Relaxed surfaces of PtSnO4 (P2/c)

Miller indices refer to the conventional cell with roughly a = 4.6 Å, b = 5.6 Å, c = 5.2 Å, beta = 90.3°. A slab's termination, or an adsorbate's site, needn't be the most stable one. Unless it was free, the lattice is the bulk crystal's, which may come from another functional.

A (110) slab (24 O, 6 Pt and 6 Sn atoms), relaxed in r2SCAN:
36
Lattice="5.2562 0 0 0.0805 7.298 0 0 0 23.9008" pbc="T T F"
O 0.367 3.006 7.183
O 2.441 6.63 7.174
O 4.91 0.333 7.888
Pt 4.022 2.15 7.948
O 3.059 3.892 7.861
Sn 3.98 5.761 7.985
O 2.245 1.68 8.844
Pt 1.348 3.445 8.832
O 0.487 5.264 8.777
Sn 1.443 7.151 8.867
O 4.913 2.666 9.588
O 3.11 6.289 9.749
O 0.374 0.154 10.713
O 2.295 3.797 10.667
O 3.03 1.116 11.47
Sn 3.949 2.949 11.459
O 4.898 4.829 11.537
Pt 4.026 6.651 11.483
Pt 1.311 0.647 12.418
O 0.439 2.469 12.364
Sn 1.388 4.349 12.442
O 2.307 6.182 12.431
O 3.041 3.501 13.234
O 4.963 7.144 13.188
O 2.227 1.009 14.152
O 0.424 4.632 14.313
Sn 3.894 0.147 15.033
O 4.85 2.034 15.124
Pt 3.989 3.853 15.069
O 3.092 5.618 15.057
Sn 1.357 1.537 15.915
O 2.278 3.406 16.04
Pt 1.315 5.148 15.953
O 0.427 6.965 16.013
O 2.896 0.668 16.727
O 4.969 4.292 16.718

A (11-1) slab (32 O, 8 Pt and 8 Sn atoms), relaxed in r2SCAN:
48
Lattice="6.8897 0 0 -2.941 6.6796 0 0 0 25.5961" pbc="T T F"
O -0.588 5.075 7.201
O 2.272 4.807 7.447
O 4.416 2.775 7.624
O 0.438 2.407 8.028
Sn 2.496 2.953 8.121
Pt 0.9 6.033 8.051
O 2.446 0.836 8.285
Pt -1.052 3.754 8.598
Sn 0.514 0.394 8.656
O 5.397 0.389 8.962
O 4.514 5.072 9.276
O 0.428 4.803 9.504
O 2.504 3.147 10.162
O 5.285 2.904 10.428
O 0.515 0.945 10.632
Sn 5.382 0.962 10.999
Pt 3.928 4.236 11.026
O 3.372 0.569 11.12
O 2.484 5.601 11.454
Pt 1.959 1.929 11.646
Sn 0.491 5.215 11.587
O -1.505 5.241 11.99
O 0.584 3.253 12.21
O 3.352 3.037 12.553
O 5.472 1.312 13.043
O 1.349 1.097 13.386
O 0.497 5.788 13.606
Pt -0.026 2.421 13.95
Sn -1.498 5.814 14.009
O 3.398 5.428 14.142
O -1.439 3.78 14.476
Pt 4.895 0.113 14.57
Sn 3.441 3.388 14.597
O 1.418 3.404 14.964
O 3.538 1.445 15.168
O 6.319 1.203 15.434
O -1.436 6.226 16.092
O 1.368 5.957 16.32
O 3.426 3.961 16.634
Sn 1.42 3.955 16.941
Pt 2.986 0.595 16.998
O -0.512 3.514 17.311
Sn -0.562 1.397 17.476
Pt -1.907 4.996 17.545
O 1.495 1.942 17.568
O 4.407 1.574 17.972
O 3.61 6.222 18.15
O -0.419 5.954 18.395

A (120) slab (40 O, 10 Pt and 10 Sn atoms), relaxed in r2SCAN:
60
Lattice="5.2562 0 0 0.161 10.7377 0 0 0 26.4264" pbc="T T F"
O 5.191 1.721 7.083
O 0.595 4.454 7.25
Pt 4.276 3.402 7.714
Sn 1.428 1.009 8.145
O 3.212 5.06 8.167
O 3.121 10.54 8.268
O 2.469 2.7 8.421
O 2.369 7.76 8.477
Pt 1.505 4.352 8.984
Sn 3.991 6.806 8.954
O 4.97 8.597 9.447
O 5.075 3.331 9.463
O 0.493 6.025 9.545
O 0.287 0.601 9.769
Pt 4 10.295 10.076
Sn 1.42 7.768 10.258
O 2.948 1.217 10.725
O 3.124 6.693 10.795
O 2.322 4.026 10.874
O 2.322 9.522 10.851
Sn 3.972 2.96 11.277
Pt 1.25 0.425 11.508
O 4.964 10.15 11.86
O 0.423 2.185 12.036
O 4.91 4.701 11.98
O 0.458 7.447 12.095
Pt 4.026 6.435 12.55
Sn 1.372 3.938 12.746
O 3.068 2.865 13.145
O 3.102 8.098 13.134
O 2.188 0.169 13.282
O 2.315 5.674 13.293
Sn 4.045 9.834 13.68
Pt 1.391 7.337 13.877
O 4.959 6.325 14.331
O 4.834 0.849 14.391
O 0.507 9.071 14.446
O 0.453 3.622 14.566
Pt 4.006 2.609 14.918
Sn 1.285 0.074 15.149
O 3.096 4.25 15.576
O 2.294 7.079 15.631
O 3.095 9.746 15.553
O 2.308 1.817 15.701
Sn 3.997 6.004 16.169
Pt 1.418 3.477 16.35
O 4.969 2.433 16.658
O 4.925 7.747 16.882
O 0.447 5.175 16.98
O 0.343 10.441 16.963
Pt 3.912 9.42 17.443
Sn 1.426 6.966 17.473
O 3.048 6.012 17.95
O 2.788 0.334 18.005
O 2.296 3.232 18.158
Sn 3.828 2.026 18.281
O 2.205 8.712 18.26
Pt 1.141 10.37 18.712
O 4.822 9.318 19.176
O 0.065 1.313 19.344

A (100) slab (24 O, 6 Pt and 6 Sn atoms), relaxed in r2SCAN with the first 16 atoms held:
36
Lattice="5.2562 0 0 0 5.708 0 0 0 27.7953" pbc="T T F"
O 0.353 2.207 11.56
O 2.981 3.501 11.56
O 2.94 0.596 11.687
O 0.312 5.112 11.687
Pt 1.234 0.822 12.747
Pt 3.862 4.886 12.747
O 4.783 0.596 13.806
O 2.155 5.112 13.806
O 2.114 2.207 13.933
O 4.742 3.501 13.933
Sn 3.821 1.966 15.02
Sn 1.193 3.742 15.02
O 0.272 2.207 16.108
O 2.9 3.501 16.108
O 2.859 0.596 16.235
O 0.231 5.112 16.235
O 2.914 0.511 7.122
O 0.286 5.197 7.122
Pt 1.301 0.716 8.208
Pt 3.93 4.992 8.208
O 4.868 0.546 9.35
O 2.239 2.235 9.323
O 4.867 3.473 9.323
O 2.24 5.162 9.35
Sn 3.89 1.995 10.463
Sn 1.262 3.713 10.463
Pt 1.17 0.799 17.299
Pt 3.798 4.909 17.299
O 4.728 0.576 18.411
O 2.117 2.126 18.431
O 4.745 3.582 18.431
O 2.1 5.132 18.411
Sn 3.828 2.117 19.54
Sn 1.2 3.591 19.54
O 0.188 2.241 20.624
O 2.816 3.467 20.624
